Relaxed structures: R-3m RbDyS2(10-14) on Fm-3m PbSe(110)

3 cells of RbDyS2(10-14) on 4 of PbSe(110), with [20-2-1] along [1-10]; the film is strained by +1.4% and −2.6% in the plane and +0.6% along its normal. The learned potential PET-MAD placed the film on the substrate, for up to three pairs of terminations. DFT then relaxed up to 6 Å on each side of the interface, with the rest of the substrate held and the rest of the film rigid, and the same atoms of each slab alone.

The interface (21 Dy, 44 Pb, 21 Rb, 42 S and 44 Se atoms), relaxed in r2SCAN+rVV10:
172
Lattice="8.6904 0 0 0 12.2901 0 0 0 56" pbc="T T F"
Se 4.342 2.986 6.527
Se 8.687 2.986 6.527
Se 4.342 9.132 6.527
Se 8.687 9.132 6.527
Pb 0.002 0.197 6.565
Pb 4.347 0.197 6.565
Pb 0.002 6.342 6.565
Pb 4.347 6.342 6.565
Pb 2.17 3.083 8.471
Pb 6.515 3.083 8.471
Se 2.174 6.138 8.495
Se 6.519 6.138 8.495
Pb 2.17 9.228 8.471
Pb 6.515 9.228 8.471
Se 2.174 12.283 8.495
Se 6.519 12.283 8.495
Pb 0.001 0.026 10.878
Pb 4.347 0.026 10.878
Se 0.002 3.039 10.879
Se 4.347 3.039 10.879
Pb 0.001 6.171 10.878
Pb 4.347 6.171 10.878
Se 0.002 9.184 10.879
Se 4.347 9.184 10.879
Se 2.173 0 12.961
Se 6.518 0 12.961
Pb 2.173 3.072 12.961
Pb 6.518 3.072 12.961
Se 2.173 6.145 12.961
Se 6.518 6.145 12.961
Pb 2.173 9.217 12.961
Pb 6.518 9.217 12.961
Pb 0 0 15.133
Pb 4.345 0 15.133
Se 0 3.072 15.133
Se 4.345 3.072 15.133
Pb 0 6.145 15.133
Pb 4.345 6.145 15.133
Se 0 9.217 15.133
Se 4.345 9.217 15.133
Se 2.173 0 17.306
Se 6.518 0 17.306
Pb 2.173 3.072 17.306
Pb 6.518 3.072 17.306
Se 2.173 6.145 17.306
Se 6.518 6.145 17.306
Pb 2.173 9.217 17.306
Pb 6.518 9.217 17.306
Pb 0 0 19.478
Pb 4.345 0 19.478
Se 0 3.072 19.478
Se 4.345 3.072 19.478
Pb 0 6.145 19.478
Pb 4.345 6.145 19.478
Se 0 9.217 19.478
Se 4.345 9.217 19.478
Se 2.173 0 21.651
Se 6.518 0 21.651
Pb 2.173 3.072 21.651
Pb 6.518 3.072 21.651
Se 2.173 6.145 21.651
Se 6.518 6.145 21.651
Pb 2.173 9.217 21.651
Pb 6.518 9.217 21.651
Pb 4.329 0.004 23.726
Se 0.016 3.089 23.75
Se 0.006 9.262 23.711
Pb 8.601 0.001 23.801
Se 4.381 3.097 23.837
Pb 4.343 6.076 23.753
Pb 8.613 6.066 23.762
Se 4.347 9.273 23.784
Se 2.144 6.158 26.039
Se 6.522 6.167 25.979
Pb 2.094 9.174 25.983
Pb 6.478 9.197 25.973
Pb 2.139 3.071 26.234
Pb 6.494 3.103 26.214
Se 2.018 12.273 26.183
Se 6.516 12.288 26.205
Se 4.335 9.182 27.861
Pb 8.626 6.165 28.021
Se 4.36 3.139 28.08
Pb 4.1 6.088 28.078
Pb 8.563 12.065 28.147
Se 0.002 9.247 28.175
Pb 3.965 11.921 28.195
Se 0.094 3.343 28.332
S 2.479 6.534 30.493
S 2.587 10.832 30.744
Dy 0.789 8.738 31.013
Rb 5.215 8.682 30.989
Rb 5.23 4.442 31.084
S 2.63 2.462 31.198
Dy 0.834 4.385 31.167
Rb 5.215 0.566 31.254
S 7.702 6.579 31.306
S 7.684 10.784 31.432
Dy 0.886 0.519 31.474
S 7.679 2.433 31.544
S 0.906 8.653 33.775
S 0.886 4.578 33.904
Rb 3.42 6.595 34.009
S 0.898 0.431 34.081
Dy 7.76 6.607 34.091
Rb 3.435 10.688 34.098
Dy 7.735 2.533 34.214
Dy 7.735 10.674 34.163
Rb 3.399 2.533 34.278
S 5.92 0.454 34.434
S 5.92 4.573 34.401
S 5.92 8.639 34.385
S 7.844 2.502 36.913
S 7.844 6.599 36.913
S 7.844 10.695 36.913
Rb 1.66 0.463 37.161
Dy 6.008 0.459 37.159
Rb 1.66 4.56 37.161
Dy 6.008 4.556 37.159
Rb 1.66 8.657 37.161
Dy 6.008 8.652 37.159
S 4.168 2.519 37.407
S 4.168 6.616 37.407
S 4.168 10.713 37.407
S 6.062 0.454 39.915
S 6.062 4.55 39.915
S 6.062 8.647 39.915
Dy 4.226 2.507 40.161
Rb 8.569 2.512 40.163
Dy 4.226 6.604 40.161
Rb 8.569 6.608 40.163
Dy 4.226 10.701 40.161
Rb 8.569 10.705 40.163
S 2.387 0.471 40.41
S 2.387 4.567 40.41
S 2.387 8.664 40.41
S 4.281 2.502 42.917
S 4.281 6.599 42.917
S 4.281 10.695 42.917
Dy 2.445 0.459 43.163
Rb 6.787 0.463 43.166
Dy 2.445 4.556 43.163
Rb 6.787 4.56 43.166
Dy 2.445 8.652 43.163
Rb 6.787 8.657 43.166
S 0.606 2.519 43.412
S 0.606 6.616 43.412
S 0.606 10.713 43.412
S 2.516 0.465 45.946
S 2.516 4.562 45.946
S 2.516 8.658 45.946
Dy 0.714 2.511 46.182
Rb 4.986 2.514 46.197
Dy 0.714 6.607 46.182
Rb 4.986 6.61 46.197
Dy 0.714 10.704 46.182
Rb 4.986 10.707 46.197
S 7.524 0.465 46.312
S 7.524 4.561 46.312
S 7.524 8.658 46.312
Dy 7.456 0.464 48.946
S 0.651 2.514 48.938
Dy 7.456 4.561 48.946
S 0.651 6.611 48.938
Dy 7.456 8.658 48.946
S 0.651 10.707 48.938
S 5.767 2.513 49.397
S 5.767 6.61 49.397
S 5.767 10.706 49.397
Rb 3.18 0.465 49.456
Rb 3.18 4.562 49.456
Rb 3.18 8.659 49.456

The strained slab of R-3m RbDyS2(10-14) alone (21 Dy, 21 Rb and 42 S atoms), relaxed in r2SCAN+rVV10:
84
Lattice="8.6904 0 0 0 12.2901 0 0 0 32" pbc="T T F"
Rb 5.253 0.462 6.724
Rb 5.251 4.555 6.709
Rb 5.252 8.658 6.71
S 2.655 2.51 6.792
S 2.655 6.606 6.788
S 2.655 10.703 6.789
Dy 0.965 0.461 7.244
S 7.778 2.509 7.246
Dy 0.964 4.558 7.245
S 7.776 6.606 7.246
Dy 0.964 8.654 7.244
S 7.778 10.703 7.246
S 0.903 0.46 9.86
S 0.903 4.558 9.86
S 0.903 8.653 9.86
Rb 3.445 2.509 9.998
Dy 7.718 2.508 9.995
Rb 3.448 6.606 9.992
Dy 7.717 6.605 9.995
Rb 3.446 10.702 9.992
Dy 7.718 10.701 9.996
S 5.923 0.46 10.226
S 5.923 4.557 10.226
S 5.923 8.654 10.226
S 7.834 2.504 12.756
S 7.834 6.601 12.756
S 7.834 10.697 12.756
Rb 1.651 0.465 13.004
Dy 5.998 0.461 13.002
Rb 1.651 4.562 13.004
Dy 5.998 4.558 13.002
Rb 1.651 8.659 13.004
Dy 5.998 8.655 13.002
S 4.159 2.521 13.25
S 4.159 6.618 13.25
S 4.159 10.715 13.25
S 6.053 0.456 15.758
S 6.053 4.552 15.758
S 6.053 8.649 15.758
Dy 4.217 2.51 16.004
Rb 8.559 2.514 16.006
Dy 4.217 6.606 16.004
Rb 8.559 6.61 16.006
Dy 4.217 10.703 16.004
Rb 8.559 10.707 16.006
S 2.378 0.473 16.253
S 2.378 4.57 16.253
S 2.378 8.666 16.253
S 4.271 2.504 18.761
S 4.271 6.601 18.761
S 4.271 10.697 18.761
Dy 2.436 0.461 19.006
Rb 6.778 0.465 19.009
Dy 2.436 4.558 19.006
Rb 6.778 4.562 19.009
Dy 2.436 8.655 19.006
Rb 6.778 8.659 19.009
S 0.596 2.521 19.255
S 0.596 6.618 19.255
S 0.596 10.715 19.255
S 2.506 0.467 21.789
S 2.506 4.564 21.789
S 2.506 8.661 21.789
Dy 0.705 2.513 22.025
Rb 4.976 2.516 22.04
Dy 0.705 6.609 22.025
Rb 4.976 6.613 22.04
Dy 0.705 10.706 22.025
Rb 4.976 10.709 22.04
S 7.515 0.467 22.155
S 7.515 4.564 22.155
S 7.515 8.66 22.155
Dy 7.446 0.467 24.789
S 0.642 2.516 24.781
Dy 7.446 4.563 24.789
S 0.642 6.613 24.781
Dy 7.446 8.66 24.789
S 0.642 10.709 24.781
S 5.758 2.515 25.24
S 5.758 6.612 25.24
S 5.758 10.709 25.24
Rb 3.17 0.468 25.299
Rb 3.17 4.564 25.299
Rb 3.17 8.661 25.299
